Relaxed point defects in PrIO5 (C2/c)

Each is one defect in a periodic cell, named by the atoms that it adds and removes. Nearby atoms may have rearranged, and its site needn't be the most stable one. Unless it was free, the lattice is the bulk crystal's, which may come from another functional.

O in place of one Pr atom (I10O51Pr9, charge -4, atomic moments summing to 0.8 μB), loosely relaxed in r2SCAN:
70
Lattice="3.2911 6.6006 -6.9832 -4.5612 9.901 -0.0083 5.8312 6.6006 6.9999" pbc="T T T"
I -1.271 16.47 -6.884
O 1.177 9.506 -5.782
O 2.744 6.89 -5.059
O 0.154 9.744 -4.969
O 4.587 9.846 -4.318
O 0.036 13.141 -4.228
O 2.002 11.504 -3.7
O 1.844 17.943 -3.744
O 1.805 4.669 -3.568
I 1.728 13.279 -3.555
I 1.722 6.532 -3.464
O 1.479 15.128 -3.374
O 1.519 8.281 -3.1
O 3.375 13.526 -2.811
O -1.423 10.034 -2.635
O 3.295 6.518 -2.542
Pr 0.849 10.173 -2.073
O 0.736 6.045 -1.792
O 5.42 9.402 -1.755
Pr 5.46 13.54 -1.779
Pr 0.876 16.8 -1.791
O 0.974 12.781 -1.741
Pr 0.738 3.543 -1.547
O -1.67 6.841 -0.877
O 2.93 9.979 -0.859
O -1.536 13.366 -0.874
O 2.991 16.626 -0.781
O 7.442 13.299 -0.569
O 0.217 8.479 -0.301
O 4.739 11.757 -0.297
O 0.292 1.72 -0.224
O 0.313 15.056 -0.212
I -0.04 6.639 -0.086
I 4.554 9.923 -0.06
I 0.083 13.204 -0.064
O -0.142 11.362 0.047
O 4.676 18.529 -0.036
O 4.374 14.544 0.144
I 4.571 16.531 0.112
O -0.324 4.865 0.169
O 4.399 8.07 0.166
O 4.339 21.223 0.25
O 1.604 6.534 0.707
O -2.858 9.672 0.711
O 6.173 9.849 0.763
O 1.657 13.066 0.821
Pr -0.757 9.685 1.634
O 3.738 10.453 1.647
Pr 3.697 6.311 1.659
O -0.852 7.21 1.665
Pr 3.831 12.964 1.744
O -0.798 13.693 1.657
O 3.411 17.041 1.837
Pr 3.687 19.523 1.864
O 1.35 9.841 2.564
O 5.985 13.066 2.604
O 1.113 16.344 2.843
O 3.164 8.059 3.134
O 3.062 14.67 3.29
I 2.891 3.312 3.416
I 2.96 9.9 3.417
I 2.775 16.502 3.566
O 2.795 5.181 3.661
O 2.768 11.751 3.654
O 2.563 18.338 3.813
O 4.643 10.017 4.101
O -0.038 13.264 4.198
O 2.224 9.412 5.04
Pr 2.02 13.433 5.277
O 1.971 15.904 5.262

O in place of one I atom (I9O51Pr10, charge +1), loosely relaxed in r2SCAN:
70
Lattice="3.2911 6.6006 -6.9832 -4.5612 9.901 -0.0083 5.8312 6.6006 6.9999" pbc="T T T"
O -0.579 15.649 -5.914
O 2.17 13.676 -5.291
O 2.013 7.221 -5.244
Pr 2.422 9.601 -5.182
O 4.647 9.83 -4.439
O -0.201 13.147 -4.138
O 1.661 4.841 -3.766
O 1.649 11.342 -3.715
O 1.816 17.941 -3.675
I 1.574 6.73 -3.556
I 6.183 9.896 -3.476
I 1.49 13.19 -3.527
O 1.413 15.044 -3.282
O 1.454 8.563 -3.143
O 3.273 6.713 -2.882
O 3.179 13.246 -2.828
O -1.532 9.968 -2.564
O 5.1 9.428 -1.872
Pr 5.139 13.472 -1.853
O 5.205 16.009 -1.874
Pr 0.92 3.694 -1.801
Pr 0.68 10.184 -1.699
O 0.776 12.694 -1.715
Pr 0.733 16.778 -1.744
O 1.052 6.156 -1.548
O -1.572 6.602 -0.92
O 2.878 16.566 -0.674
O 0.699 1.332 -0.59
O 2.813 10.155 -0.591
O -1.673 13.255 -0.645
O 4.786 11.784 -0.193
O 0.124 15.039 -0.197
O 4.704 18.365 -0.246
O 0.101 8.424 -0.14
I 4.574 16.517 -0.051
I -0.017 6.559 0.002
I 4.511 9.927 -0.03
I 0.003 13.195 0.053
O -0.16 4.698 0.196
O 4.258 8.095 0.167
O 4.445 14.661 0.188
O -0.205 11.356 0.307
O 4.912 21.154 0.304
O 6.232 9.76 0.513
O -2.914 9.793 0.565
O 6.274 16.447 0.563
O 1.666 13.124 0.752
O 1.453 6.553 1.069
Pr 3.679 6.336 1.733
Pr 3.638 19.55 1.696
Pr 3.772 12.945 1.76
O 3.98 17.014 1.815
Pr -0.645 9.584 1.873
O 4.022 10.387 1.874
O -0.684 13.72 1.855
O 1.376 16.563 2.311
O 1.503 9.696 2.534
O 5.611 13.24 3.131
O 2.927 14.706 3.246
I 2.86 16.569 3.34
O 3.239 8.018 3.421
I 3.02 9.877 3.516
O 2.668 18.41 3.595
O 2.723 5.154 3.728
O 2.716 11.709 3.662
O 4.518 10.008 4.509
O -0.13 13.258 4.456
O 1.626 16.074 4.957
Pr 2.132 13.454 5.184
O 5.6 7.173 5.832

O in place of one I atom (I9O51Pr10, charge +3), loosely relaxed in r2SCAN:
70
Lattice="3.2911 6.6006 -6.9832 -4.5612 9.901 -0.0083 5.8312 6.6006 6.9999" pbc="T T T"
Pr 2.086 9.784 -5.226
O 2.741 7.225 -5.134
O -0.405 17.195 -4.96
O 0.121 13.052 -4.582
O 4.514 9.605 -4.458
O 1.718 4.797 -3.743
O 1.968 17.978 -3.678
O 1.859 11.378 -3.594
I 1.553 13.225 -3.509
I 1.572 6.657 -3.418
O 1.325 15.076 -3.448
O 1.5 8.499 -3.171
O -1.07 9.975 -3.067
O 3.08 6.564 -2.45
O 2.998 13.389 -2.433
Pr 0.884 3.615 -1.869
O 0.443 6.132 -1.918
O 5.229 9.4 -1.926
O 0.439 12.734 -1.917
Pr 5.162 13.515 -1.884
O 5.201 16.028 -1.949
Pr 0.719 16.754 -1.804
Pr 0.809 10.186 -1.668
O 7.336 12.322 -0.879
O 2.824 16.597 -0.946
O 2.915 10.01 -0.603
O -1.793 13.324 -0.57
O -1.743 6.583 -0.43
O 8.489 12.583 -0.386
O 4.773 11.755 -0.272
O 4.651 18.383 -0.347
O 0.07 8.41 -0.188
O 0.158 15.003 -0.206
I 4.434 16.549 -0.151
I 4.609 9.908 0.004
I -0.067 13.17 -0.04
I -0.004 6.553 0.054
O 4.318 14.691 0.057
O -0.094 4.68 0.217
O 4.463 8.067 0.192
O -0.341 11.326 0.178
O 4.535 21.419 0.172
O 1.728 6.515 0.535
O 6.33 9.833 0.517
O 6.122 16.43 0.521
O 1.619 12.962 0.572
O 1.272 2.004 1.502
Pr 3.743 12.944 1.632
O 3.66 17.011 1.567
Pr 3.802 6.331 1.723
Pr 3.725 19.487 1.686
Pr -0.592 9.597 1.826
O -0.508 7.026 1.943
O 4.091 10.382 1.861
O -0.705 13.671 1.851
O 6.07 13.357 2.367
O 1.508 9.959 2.458
O 1.308 16.409 2.771
O 3.177 14.623 3.13
O 3.054 8.036 3.247
I 3.014 9.897 3.483
I 3.001 16.474 3.456
O 2.504 5.054 3.58
I -1.505 13.193 3.551
O 2.861 18.361 3.618
O 2.936 11.749 3.69
O 0.011 13.457 4.442
O 4.522 9.806 4.482
Pr 2.288 13.522 5.161
O 2.496 16.059 5.173

O in place of one I atom (I9O51Pr10, charge -1, atomic moments summing to 1.7 μB), loosely relaxed in r2SCAN:
70
Lattice="3.2911 6.6006 -6.9832 -4.5612 9.901 -0.0083 5.8312 6.6006 6.9999" pbc="T T T"
O -0.426 15.631 -6.052
Pr 2.374 9.497 -5.17
O 2.177 7.091 -5.117
O 4.625 9.848 -4.411
O -0.039 13.087 -4.203
O 1.733 4.741 -3.656
O 1.782 17.94 -3.726
O 1.804 11.329 -3.642
I 1.609 6.621 -3.474
I 1.616 13.169 -3.477
O 1.447 15.029 -3.279
O 1.445 8.462 -3.093
O -1.347 9.975 -2.768
O 3.268 6.646 -2.694
O 3.263 13.301 -2.699
O 5.203 9.408 -1.852
Pr 5.386 13.558 -1.783
O 5.37 16.067 -1.829
Pr 0.846 3.55 -1.737
Pr 0.702 10.148 -1.714
O 0.782 12.68 -1.717
Pr 0.779 16.771 -1.744
O 0.959 6.042 -1.571
O -1.589 6.603 -0.82
O 2.933 16.606 -0.835
O 2.878 10.136 -0.698
O -1.666 13.205 -0.664
O 4.838 11.787 -0.252
O 4.711 18.428 -0.266
O 0.133 15.018 -0.22
O 0.187 8.381 -0.134
I 0.006 6.516 0.03
I 4.548 9.945 -0.041
I 0.011 13.178 0.036
I 4.555 16.591 -0.016
O 4.439 14.718 0.147
O 4.308 8.107 0.164
O -0.177 4.675 0.26
O -2.589 9.326 0.28
O -0.181 11.336 0.291
O 4.709 21.202 0.324
O 6.24 9.789 0.597
O 6.209 16.522 0.718
O 1.663 13.113 0.754
O 1.554 6.478 0.979
Pr 3.742 6.349 1.735
Pr 3.815 12.972 1.709
O 3.811 17.05 1.691
O -0.927 7.057 1.766
O 3.902 10.442 1.767
O -0.711 13.712 1.814
Pr 3.694 19.509 1.77
Pr -0.674 9.566 1.85
O 1.354 16.475 2.38
O 1.414 9.821 2.603
O 5.68 13.123 3.061
O 3.088 14.648 3.12
O 3.179 8.107 3.289
I 2.899 3.303 3.488
I 2.99 9.96 3.49
I 2.822 16.473 3.466
O 2.733 11.791 3.633
O 2.697 18.35 3.639
O 2.757 5.161 3.72
O 4.583 10.093 4.299
O -0.091 13.235 4.38
O 1.913 16.008 4.945
Pr 2.159 13.604 5.168
O 4.315 7.703 6.11
O 5.307 8.455 6.548

O in place of one I atom (I9O51Pr10, charge -3), loosely relaxed in r2SCAN:
70
Lattice="3.2911 6.6006 -6.9832 -4.5612 9.901 -0.0083 5.8312 6.6006 6.9999" pbc="T T T"
O -0.795 15.364 -6.136
Pr 2.387 9.455 -5.241
O 2.181 7.08 -5.099
O 4.607 9.835 -4.277
O 0.147 13.089 -4.275
O 1.788 17.931 -3.731
O 1.745 4.743 -3.643
O 1.885 11.3 -3.614
I 1.597 6.603 -3.467
I 1.751 13.149 -3.435
O 1.533 15.021 -3.262
O 1.396 8.439 -3.094
O -1.262 10.079 -2.765
O 3.268 6.673 -2.689
O 3.309 13.254 -2.529
O 5.194 16.1 -1.878
Pr 0.698 3.48 -1.759
Pr 0.79 16.774 -1.75
O 5.397 9.406 -1.746
Pr 0.783 10.158 -1.703
O 0.738 12.679 -1.739
O 0.958 6.003 -1.606
Pr 5.673 13.608 -1.627
O -1.507 6.379 -0.78
O 2.976 10.122 -0.786
O -1.711 13.244 -0.737
O 2.868 16.64 -0.704
O -0.52 1.988 -0.432
O 4.694 18.466 -0.3
O 0.113 8.357 -0.197
O 4.887 11.791 -0.178
O 0.127 15.022 -0.232
I 0.101 6.484 0.042
I 4.594 9.952 0.013
I -0.053 13.181 -0.004
I 4.55 16.638 -0.014
O 4.13 21.216 0.01
O 4.33 8.109 0.172
O -0.28 11.335 0.241
O 4.45 14.771 0.21
O 0.026 4.664 0.369
O -2.734 8.5 0.387
O 6.239 16.6 0.641
O 1.593 13.078 0.743
O 1.728 6.585 0.825
O 6.205 9.774 0.807
Pr -0.934 9.514 1.694
O 3.756 10.471 1.726
Pr 3.752 12.997 1.721
O 3.91 17.136 1.731
Pr 3.804 6.366 1.779
O -0.802 13.725 1.75
Pr 3.856 19.674 1.752
O -0.645 7.012 1.862
O 1.426 16.494 2.372
O 1.25 9.842 2.536
O 5.669 13.087 3.028
O 3.075 8.142 3.243
O 3.182 14.724 3.157
I 2.818 9.994 3.444
I -1.617 13.206 3.499
I 2.908 16.564 3.451
O 2.612 11.835 3.605
O 2.738 18.427 3.592
O 2.805 5.168 3.734
O 4.427 10.121 4.255
O 0.015 13.246 4.269
O 2.022 16.149 4.955
Pr 2.28 13.75 5.318
O 4.252 7.753 6.155

O in place of one I atom (I9O51Pr10, charge -7), loosely relaxed in r2SCAN:
70
Lattice="3.2911 6.6006 -6.9832 -4.5612 9.901 -0.0083 5.8312 6.6006 6.9999" pbc="T T T"
O -0.237 14.588 -6.384
Pr 2.566 9.531 -5.252
O 2.896 7.116 -4.786
O 4.513 10.121 -4.274
O -0.035 12.793 -4.12
O 1.363 17.62 -4.064
O 2.051 4.822 -3.588
O 1.956 11.297 -3.606
I 1.646 13.139 -3.551
I 1.823 6.652 -3.355
O 1.235 14.897 -3.293
O 1.513 8.475 -3.125
O -0.983 10.08 -3.055
O 3.31 13.384 -2.837
O 3.249 6.753 -2.212
Pr 0.956 16.784 -1.901
Pr 5.395 13.441 -1.784
Pr 0.92 3.505 -1.663
O 0.828 6.043 -1.725
Pr 0.879 10.171 -1.627
O 1.086 12.649 -1.637
O 5.636 15.989 -1.565
O 5.509 9.413 -1.431
O -1.364 13.577 -1.126
O 3.084 16.665 -0.978
O -1.566 6.622 -0.94
O 3.273 21.134 -0.751
O 2.973 9.939 -0.666
O 7.17 13.478 -0.379
O 4.853 18.391 -0.253
O 0.13 8.417 -0.248
O 4.732 11.75 -0.122
I 0.069 13.214 -0.064
O 0.51 15.044 -0.141
I -0.029 6.601 0.002
O -0.459 11.417 0.05
I 4.6 16.572 0.031
O 0.685 2.08 0.084
I 4.626 9.875 0.123
O 7.986 12.429 0.113
O -0.197 4.752 0.193
O 4.306 14.721 0.225
O 4.43 8.035 0.365
O 1.602 6.528 0.828
Pr -2.827 10.116 0.87
O 1.591 12.888 0.899
O 6.14 16.438 0.975
O 6.11 9.863 1.177
O -0.989 13.752 1.461
Pr 3.913 19.958 1.52
O 3.588 17.113 1.582
O -0.977 6.957 1.673
Pr 3.837 6.329 1.763
O 3.656 10.45 1.8
Pr 3.855 12.955 1.837
O 6.062 13.143 2.714
O 1.353 16.481 2.882
O 1.29 9.939 3
O 3.24 14.759 3.198
O 3.136 8.093 3.309
I -1.553 13.189 3.39
I 3.077 16.615 3.515
I 2.964 9.963 3.581
O 2.956 5.275 3.666
O 2.937 18.456 3.652
O 2.967 11.828 3.82
O 0.347 13.233 3.778
O 4.658 9.939 4.27
Pr 2.083 13.78 5.297
O 2.61 16.228 5.256

O in place of one I atom (I9O51Pr10, charge +2, atomic moments summing to 0.9 μB), loosely relaxed in r2SCAN:
70
Lattice="3.2911 6.6006 -6.9832 -4.5612 9.901 -0.0083 5.8312 6.6006 6.9999" pbc="T T T"
Pr 2.049 9.771 -5.199
O 2.735 7.21 -5.086
O -0.407 17.198 -4.922
O 0.137 13.01 -4.552
O 4.497 9.618 -4.456
O 1.723 4.789 -3.728
O 1.94 17.974 -3.702
O 1.908 11.37 -3.562
I 1.578 13.216 -3.496
I 1.584 6.643 -3.399
O 1.315 15.066 -3.448
O -0.967 10.034 -3.236
O 1.507 8.48 -3.135
O 3.085 6.54 -2.419
O 3.031 13.419 -2.441
Pr 0.883 3.581 -1.879
O 0.453 6.109 -1.902
O 5.233 9.395 -1.927
O 0.48 12.727 -1.889
O 5.236 16.011 -1.939
Pr 5.219 13.506 -1.844
Pr 0.724 16.755 -1.804
Pr 0.765 10.175 -1.676
O 2.845 16.593 -1.019
O 7.242 12.371 -0.842
O 2.875 9.916 -0.624
O -1.778 13.321 -0.596
O -1.736 6.544 -0.431
O 4.658 18.394 -0.395
O 4.653 11.744 -0.289
O 8.413 12.615 -0.316
O 0.056 8.39 -0.192
O 0.171 15.001 -0.2
I 4.428 16.57 -0.163
I 4.565 9.906 -0.002
I -0.064 13.169 -0.03
I 0.001 6.526 0.061
O 4.316 14.708 0.063
O 4.484 21.346 0.133
O -0.085 4.653 0.238
O 4.484 8.055 0.2
O -0.346 11.324 0.186
O 6.282 9.88 0.535
O 6.12 16.448 0.513
O 1.731 6.508 0.554
O 1.612 12.96 0.609
O 1.245 2.006 1.517
O 3.62 17.047 1.491
Pr 3.742 19.536 1.629
Pr 3.749 12.951 1.651
Pr 3.852 6.341 1.753
Pr -0.614 9.581 1.818
O 4.03 10.383 1.847
O -0.732 13.675 1.828
O -0.51 7.019 1.941
O 6.075 13.351 2.391
O 1.466 9.941 2.485
O 1.36 16.409 2.768
O 3.23 14.641 3.129
O 3.058 8.045 3.241
I 2.993 9.91 3.487
I -1.512 13.19 3.546
I 3.064 16.498 3.46
O 2.507 5.054 3.574
O 2.898 18.386 3.601
O 2.904 11.756 3.692
O 0.023 13.425 4.393
O 4.53 9.825 4.45
Pr 2.273 13.634 5.19
O 2.625 16.101 5.164

O in place of one I atom (I9O51Pr10, charge -2, atomic moments summing to 0.9 μB), loosely relaxed in r2SCAN:
70
Lattice="3.2911 6.6006 -6.9832 -4.5612 9.901 -0.0083 5.8312 6.6006 6.9999" pbc="T T T"
O -0.456 15.704 -6.236
Pr 2.382 9.44 -5.224
O 2.3 7.052 -5.063
O 4.641 9.846 -4.39
O 0.074 13.122 -4.314
O 1.796 17.937 -3.709
O 1.766 4.712 -3.614
O 1.814 11.3 -3.637
I 1.614 6.587 -3.465
I 1.676 13.154 -3.457
O 1.499 15.027 -3.266
O 1.381 8.434 -3.123
O -1.379 10.024 -2.679
O 3.226 6.663 -2.585
O 3.254 13.245 -2.562
O 5.186 16.103 -1.889
O 5.229 9.415 -1.824
O 0.661 12.681 -1.774
Pr 0.76 3.479 -1.725
Pr 0.721 10.132 -1.714
Pr 5.549 13.591 -1.688
Pr 0.781 16.775 -1.738
O 0.859 5.994 -1.635
O 7.504 14.308 -0.783
O -1.594 6.471 -0.733
O 2.893 10.132 -0.687
O 2.87 16.625 -0.69
O -1.727 13.209 -0.625
O 4.67 18.459 -0.274
O 0.168 8.349 -0.172
O 4.845 11.792 -0.221
O 0.099 15.017 -0.234
I 0.043 6.485 0.037
I 4.565 9.953 -0.012
I -0.029 13.178 0.018
I 4.555 16.622 -0.007
O -2.502 8.974 0.141
O 4.325 8.116 0.187
O 4.457 14.754 0.193
O -0.085 4.649 0.318
O -0.206 11.336 0.273
O 4.517 21.293 0.271
O 6.249 9.798 0.642
O 6.256 16.588 0.608
O 1.655 13.11 0.673
O 1.67 6.489 0.846
Pr 3.776 12.988 1.709
Pr 3.777 6.359 1.767
O -0.718 7.028 1.841
Pr -0.79 9.55 1.775
O 3.898 10.457 1.788
O -0.676 13.71 1.824
O 3.958 17.076 1.775
Pr 3.746 19.575 1.769
O 1.445 16.475 2.266
O 1.361 9.847 2.514
O 5.717 13.074 2.943
O 3.144 14.675 3.167
O 3.127 8.132 3.277
I 2.92 3.307 3.504
I 2.896 9.989 3.472
I 2.837 16.513 3.452
O 2.66 11.829 3.62
O 2.684 18.386 3.602
O 2.778 5.17 3.724
O 4.459 10.114 4.352
O -0.067 13.241 4.391
O 1.833 16.066 4.878
Pr 2.2 13.69 5.26
O 5.317 8.44 6.558

Pr in place of one O atom (I10O49Pr11, charge +1), loosely relaxed in r2SCAN:
70
Lattice="3.2911 6.6006 -6.9832 -4.5612 9.901 -0.0083 5.8312 6.6006 6.9999" pbc="T T T"
Pr 2.526 9.637 -5.302
O 2.691 7.097 -5.192
O 4.747 9.684 -4.543
O 0.187 13.224 -4.513
O 1.972 11.516 -3.832
O 1.923 4.728 -3.715
I 1.653 6.576 -3.573
I 1.719 13.363 -3.562
O 1.367 8.425 -3.451
O 1.828 17.905 -3.485
O 1.379 15.163 -3.247
O 3.173 6.746 -2.604
O 3.159 13.41 -2.485
O -1.499 9.664 -2.361
Pr 0.721 10.347 -2.167
O 0.639 6.027 -1.974
O 5.125 9.466 -1.917
O 0.569 12.775 -1.946
Pr 0.87 3.553 -1.761
Pr 5.349 13.541 -1.771
O 5.171 16.036 -1.754
Pr 0.752 16.751 -1.566
O 2.403 9.844 -0.876
O -1.743 6.749 -0.678
O -1.687 13.173 -0.562
O 7.344 13.317 -0.625
O 2.849 16.62 -0.442
O 0.103 1.857 -0.26
O 4.804 11.883 -0.187
O 0.223 14.885 -0.173
I 0.001 6.587 -0.14
I 4.791 10.033 -0.072
I 0.045 13.044 -0.064
O 4.75 18.329 -0.126
I 9.037 13.22 -0.035
O -0.219 4.791 0.121
O -0.133 11.176 0.07
I 4.568 16.496 0.11
O 4.342 21.299 0.242
O 4.244 7.808 0.322
O 4.406 14.658 0.267
O -2.91 9.831 0.469
O 6.467 9.814 0.516
O 1.738 12.902 0.547
O 1.797 6.316 0.688
O 6.284 16.393 0.675
Pr 2.098 8.631 0.882
Pr 3.964 6.044 1.821
Pr -1.123 9.848 1.828
Pr 3.716 12.928 1.798
Pr 3.847 19.505 1.806
O -0.573 7.348 1.871
O -0.492 13.445 1.89
O 3.652 10.398 1.97
O 4.099 16.935 2.017
O 5.956 13.011 2.473
O 1.464 16.677 2.503
O 1.223 9.911 2.735
O 2.993 8.123 3.243
O 2.899 14.634 3.254
I -1.646 13.17 3.481
O 2.646 5.11 3.638
I 2.876 9.999 3.649
I 2.911 16.478 3.551
O 2.943 18.332 3.808
O 2.683 11.82 3.853
O 4.451 9.95 4.524
O -0.152 13.326 4.476
O 1.713 16.049 5.074
Pr 2.023 13.517 5.321

Pr in place of one O atom (I10O49Pr11, charge +3), loosely relaxed in r2SCAN:
70
Lattice="3.2911 6.6006 -6.9832 -4.5612 9.901 -0.0083 5.8312 6.6006 6.9999" pbc="T T T"
Pr 2.561 9.639 -5.296
O 2.771 7.086 -5.204
O 0.091 13.26 -4.51
O 4.754 9.661 -4.422
O 1.868 11.512 -3.839
O 1.979 4.727 -3.713
I 1.75 6.573 -3.565
I 1.646 13.378 -3.61
O 1.486 8.435 -3.355
O 1.841 17.892 -3.397
I 1.672 19.751 -3.41
O 1.338 15.179 -3.255
O 3.274 6.725 -2.604
O 3.104 13.401 -2.553
O -1.485 9.793 -2.429
Pr 0.736 10.33 -2.156
O 0.749 5.999 -1.944
O 0.524 12.731 -1.895
Pr 0.978 3.529 -1.754
O 5.13 9.377 -1.762
Pr 5.271 13.5 -1.784
O 5.373 16.012 -1.713
Pr 0.823 16.707 -1.519
O -1.725 6.609 -0.753
O 2.789 10.021 -0.763
O 7.263 13.365 -0.632
O 2.928 16.584 -0.512
O -1.685 12.85 -0.373
O 0.076 1.857 -0.293
I -0.002 6.574 -0.192
O 4.682 11.762 -0.242
O 0.058 14.843 -0.162
O 4.772 18.335 -0.164
I 4.538 9.953 -0.044
I 0.079 12.984 -0.006
I 4.626 16.51 0.122
O 4.247 21.3 0.149
O -0.068 4.788 0.162
O 0.102 11.011 0.156
O 4.124 8.129 0.305
O -2.949 9.759 0.275
O 4.468 14.665 0.252
O 1.774 12.988 0.576
O 1.835 6.491 0.739
O 6.138 9.768 0.734
O 6.318 16.426 0.741
Pr 1.814 8.788 0.999
O 3.593 10.404 1.707
Pr 3.712 19.528 1.699
O -0.659 7.412 1.811
Pr -1.384 9.934 1.799
Pr 3.829 12.965 1.792
Pr 3.875 6.064 1.854
O -0.472 13.431 1.993
O 4.081 16.969 1.965
O 1.461 16.6 2.38
O 6.039 13.071 2.497
O 1.245 10.034 2.865
O 2.93 8.128 3.148
O 2.967 14.649 3.255
I 2.886 16.498 3.487
O 2.681 5.097 3.689
I 2.931 9.984 3.663
O 2.854 18.346 3.715
O 2.887 11.812 3.807
O 4.605 9.874 4.287
O -0.166 13.289 4.61
O 1.634 16.063 4.976
Pr 2.055 13.521 5.279
I 5.679 6.62 6.867

Pr in place of one O atom (I10O49Pr11, charge -1), loosely relaxed in r2SCAN:
70
Lattice="3.2911 6.6006 -6.9832 -4.5612 9.901 -0.0083 5.8312 6.6006 6.9999" pbc="T T T"
Pr 2.476 9.662 -5.32
O 2.689 7.162 -5.22
O 4.645 9.771 -4.455
O 0.194 13.128 -4.542
O 1.895 4.749 -3.806
O 2.002 11.434 -3.818
I 1.609 6.587 -3.6
O 1.787 17.952 -3.551
I 6.163 9.906 -3.474
I 1.686 13.245 -3.517
O 1.383 8.452 -3.446
O 1.346 15.064 -3.25
O 3.159 6.731 -2.661
O -1.41 10.046 -2.494
O 3.173 13.374 -2.497
O 0.593 6.096 -2.081
Pr 0.878 10.214 -1.989
O 0.626 12.667 -1.985
O 5.129 9.433 -1.888
Pr 0.842 3.642 -1.818
Pr 5.352 13.547 -1.752
O 5.094 16.038 -1.74
Pr 0.724 16.731 -1.624
O 2.839 10.066 -0.849
O 7.413 13.309 -0.678
O -1.775 13.444 -0.706
O -1.902 6.725 -0.526
O 2.803 16.638 -0.515
O 0.077 1.934 -0.302
O 4.837 11.898 -0.197
O 0.286 14.835 -0.153
O 4.73 18.327 -0.182
I 4.877 10.033 -0.066
I -0.053 13.025 -0.052
I -0.131 6.609 -0.043
O 0.178 9.352 0.023
O -0.212 4.795 0.132
I 4.506 16.509 0.079
O 4.339 7.781 0.241
O 6.676 9.888 0.276
O 4.318 14.674 0.256
O 4.484 21.39 0.291
O -2.862 10.044 0.495
O 1.681 12.822 0.678
O 6.209 16.374 0.686
O 1.793 6.472 0.79
Pr 2.181 8.766 0.913
Pr 3.874 6.072 1.767
Pr 3.661 12.939 1.779
Pr 3.852 19.54 1.756
O -0.588 7.241 1.916
Pr -1.106 9.704 1.863
O -0.642 13.559 1.946
O 3.966 17 1.917
O 3.695 10.451 2.103
O 5.971 13.089 2.353
O 1.404 16.454 2.566
O 1.206 9.972 2.789
O 2.987 8.174 3.296
O 3.11 14.686 3.369
I 2.918 16.541 3.53
O 2.628 5.152 3.702
I 2.847 10.049 3.711
O 2.713 18.399 3.652
O 2.643 11.878 3.895
O -0.176 13.338 4.482
O 4.352 10.007 4.688
O 1.849 16.09 5.127
Pr 1.963 13.569 5.309
I 5.8 6.704 6.957

Pr in place of one O atom (I10O49Pr11, charge +2, atomic moments summing to 0.9 μB), loosely relaxed in r2SCAN:
70
Lattice="3.2911 6.6006 -6.9832 -4.5612 9.901 -0.0083 5.8312 6.6006 6.9999" pbc="T T T"
Pr 2.523 9.635 -5.301
O 2.715 7.098 -5.191
O 4.743 9.707 -4.512
O 0.141 13.235 -4.517
O 1.911 11.496 -3.823
O 1.933 4.728 -3.72
I 1.697 6.573 -3.564
I 1.677 13.357 -3.581
O 1.805 17.901 -3.466
I 1.64 19.768 -3.468
O 1.441 8.433 -3.374
O 1.366 15.161 -3.25
O 3.216 6.716 -2.591
O 3.141 13.392 -2.534
O -1.435 9.762 -2.413
Pr 0.79 10.341 -2.119
O 0.679 6.01 -1.957
O 5.094 9.423 -1.878
O 0.562 12.752 -1.926
Pr 0.906 3.539 -1.763
Pr 5.317 13.507 -1.762
O 5.236 16.013 -1.747
Pr 0.793 16.736 -1.563
O 2.684 9.97 -0.784
O -1.742 6.707 -0.721
O 7.329 13.327 -0.641
O -1.683 13.044 -0.49
O 2.874 16.594 -0.478
O 0.092 1.857 -0.268
I -0.017 6.579 -0.168
O 4.705 11.83 -0.217
O 0.153 14.887 -0.17
O 4.748 18.327 -0.159
I 4.632 9.969 -0.073
I 0.062 13.034 -0.035
O -0.161 4.793 0.144
O -0.007 11.12 0.108
I 4.587 16.498 0.107
O 4.32 21.299 0.204
O 4.189 7.992 0.299
O 4.429 14.658 0.26
O -2.918 9.819 0.42
O 6.309 9.76 0.587
O 1.757 12.964 0.561
O 1.834 6.388 0.71
O 6.297 16.406 0.683
Pr 1.943 8.685 0.966
Pr 3.768 19.515 1.742
Pr 3.932 6.066 1.839
O -0.608 7.359 1.834
Pr -1.209 9.874 1.826
Pr 3.77 12.941 1.795
O 3.604 10.377 1.872
O -0.482 13.446 1.931
O 4.086 16.955 1.978
O 5.991 13.064 2.492
O 1.47 16.62 2.475
O 1.189 9.957 2.801
O 2.939 8.108 3.189
O 2.967 14.644 3.274
I 2.931 16.49 3.528
O 2.678 5.114 3.654
I 2.881 9.99 3.651
O 2.759 11.818 3.828
O 2.905 18.342 3.763
O 4.499 9.902 4.434
O -0.172 13.29 4.53
O 1.733 16.051 5.055
Pr 2.024 13.513 5.293
I 5.733 6.62 6.921
